Relaxed structures: In0.5625Al0.125Ga0.3125Sb/In0.875Ga0.125As on InAs0.8125Sb0.1875(001)

Each layer is strained to the substrate's lattice, and an alloy is one quasirandom cell.

Bulk In0.5625Al0.125Ga0.3125Sb, strained in its (001) plane (2 Al, 5 Ga, 9 In and 16 Sb atoms), relaxed in r2SCAN+rVV10:
32
Lattice="8.7243 0 0 0 8.7243 0 0 0 13.0556" pbc="T T T"
Ga 0.05 4.373 0.79
Ga 4.317 4.375 0.794
In 0.042 8.712 0.795
Ga 4.306 8.713 0.798
Sb 6.545 4.362 2.234
Sb 6.437 0.004 2.337
Sb 2.185 4.439 2.367
Sb 2.277 8.632 2.47
In 2.214 2.206 4.03
In 6.501 2.217 4.022
Ga 2.22 6.502 4.02
In 6.511 6.51 4.024
Sb 0.108 6.542 5.59
Sb 0.003 2.177 5.685
Sb 4.258 6.447 5.698
Sb 4.349 2.273 5.793
In 0.059 4.384 7.365
Al 4.302 4.382 7.367
In 0.069 8.699 7.366
In 4.306 8.701 7.367
Sb 6.451 4.381 8.89
Sb 6.551 8.714 8.998
Sb 2.277 4.361 9.09
Sb 2.187 0.013 9.195
Ga 2.215 2.22 10.672
In 6.512 2.222 10.658
Al 2.213 6.516 10.667
In 6.51 6.509 10.666
Sb 0.097 2.28 12.242
Sb 0.081 6.443 12.229
Sb 4.264 2.184 12.343
Sb 4.278 6.544 12.331

Bulk In0.875Ga0.125As, strained in its (001) plane (16 As, 2 Ga and 14 In atoms), relaxed in r2SCAN+rVV10:
32
Lattice="8.7243 0 0 0 8.7243 0 0 0 11.7521" pbc="T T T"
Ga 4.385 4.378 0.703
In 8.708 4.38 0.708
In 4.381 8.707 0.706
In 8.705 8.704 0.707
As 2.284 4.375 2.086
As 6.444 4.361 2.118
As 6.542 0.003 2.204
As 2.181 8.718 2.171
In 2.201 2.203 3.644
In 2.2 6.525 3.634
In 6.523 6.523 3.643
In 6.524 2.202 3.653
As 8.715 2.19 5.141
As 0 6.534 5.108
As 4.36 6.545 5.141
As 4.372 2.18 5.175
In 4.382 4.382 6.64
In 8.703 4.381 6.629
In 4.38 8.705 6.649
In 8.702 8.704 6.639
As 2.187 0 8.112
As 2.178 4.363 8.078
As 6.544 4.462 8.165
As 6.53 8.621 8.198
In 2.202 2.2 9.576
In 6.525 2.198 9.575
In 2.199 6.524 9.577
Ga 6.528 6.521 9.581
As 8.626 6.541 10.936
As 0.001 2.18 11.017
As 4.459 6.446 11.018
As 4.364 2.28 11.099

A superlattice of the two layers (2 Al, 24 As, 12 Ga, 34 In and 24 Sb atoms), relaxed in r2SCAN:
96
Lattice="8.7243 0 0 0 8.7243 0 0 0 37.2182" pbc="T T T"
Ga 0.023 4.378 0.772
Ga 4.344 4.377 0.8
In 0.021 8.713 0.768
Ga 4.338 8.71 0.8
Sb 2.179 4.439 2.328
Sb 6.551 4.366 2.257
Sb 6.448 0.004 2.355
Sb 2.273 8.633 2.428
In 2.212 2.206 3.997
In 6.503 2.219 4.028
Ga 2.221 6.503 3.988
In 6.515 6.513 4.035
Sb 0.121 6.54 5.581
Sb 0.014 2.178 5.675
Sb 4.25 6.447 5.687
Sb 4.336 2.272 5.781
In 0.068 4.383 7.356
Al 4.3 4.38 7.357
In 0.079 8.698 7.357
In 4.303 8.7 7.357
Sb 6.453 4.382 8.877
Sb 6.554 8.713 8.983
Sb 2.28 4.361 9.087
Sb 2.19 0.013 9.191
In 6.515 2.22 10.647
Ga 2.216 2.219 10.669
Al 2.212 6.517 10.661
In 6.511 6.511 10.658
Sb 0.1 2.276 12.238
Sb 0.085 6.448 12.225
Sb 4.266 2.183 12.335
Sb 4.275 6.546 12.322
Ga 0.056 4.374 13.836
Ga 4.315 4.376 13.839
Ga 4.303 8.713 13.85
In 0.048 8.713 13.859
Sb 6.546 4.364 15.263
Sb 6.432 0.004 15.384
Sb 2.188 4.438 15.424
Sb 2.285 8.632 15.542
In 2.221 2.214 17.106
In 6.492 2.229 17.054
Ga 2.231 6.493 17.095
In 6.506 6.502 17.057
Sb 0.088 6.54 18.627
Sb 8.704 2.177 18.722
Sb 4.287 6.427 18.763
Sb 4.371 2.292 18.855
In 0.006 4.384 20.397
Ga 4.347 4.381 20.445
In 0.01 8.697 20.4
In 4.35 8.7 20.402
As 2.265 4.356 21.844
As 6.45 4.384 21.807
As 2.179 0.007 21.914
As 6.543 8.705 21.877
In 6.525 2.198 23.34
In 2.194 2.198 23.402
In 2.193 6.528 23.366
In 6.524 6.527 23.365
As 8.719 6.535 24.839
As 4.388 2.179 24.895
As 8.695 2.188 24.869
As 4.36 6.545 24.866
In 4.386 4.381 26.369
In 8.696 4.38 26.36
In 4.385 8.705 26.378
In 8.695 8.704 26.37
As 2.185 0.002 27.837
As 2.177 4.361 27.81
As 6.543 4.461 27.903
As 6.531 8.622 27.93
In 2.198 2.197 29.314
In 6.526 2.195 29.314
In 2.196 6.528 29.311
Ga 6.529 6.524 29.313
As 4.463 6.456 30.748
As 8.621 6.545 30.68
As 8.722 2.176 30.766
As 4.365 2.269 30.833
Ga 4.388 4.379 32.167
In 8.7 4.382 32.205
In 4.387 8.705 32.215
In 8.697 8.702 32.22
As 2.301 4.385 33.545
As 6.423 4.356 33.609
As 6.54 0.008 33.744
As 2.182 8.709 33.678
In 2.222 2.227 35.103
In 2.223 6.503 35.132
In 6.499 2.225 35.189
In 6.5 6.501 35.157
As 0.03 2.301 36.605
As 0.006 6.426 36.584
As 4.326 2.184 36.727
As 4.354 6.541 36.708
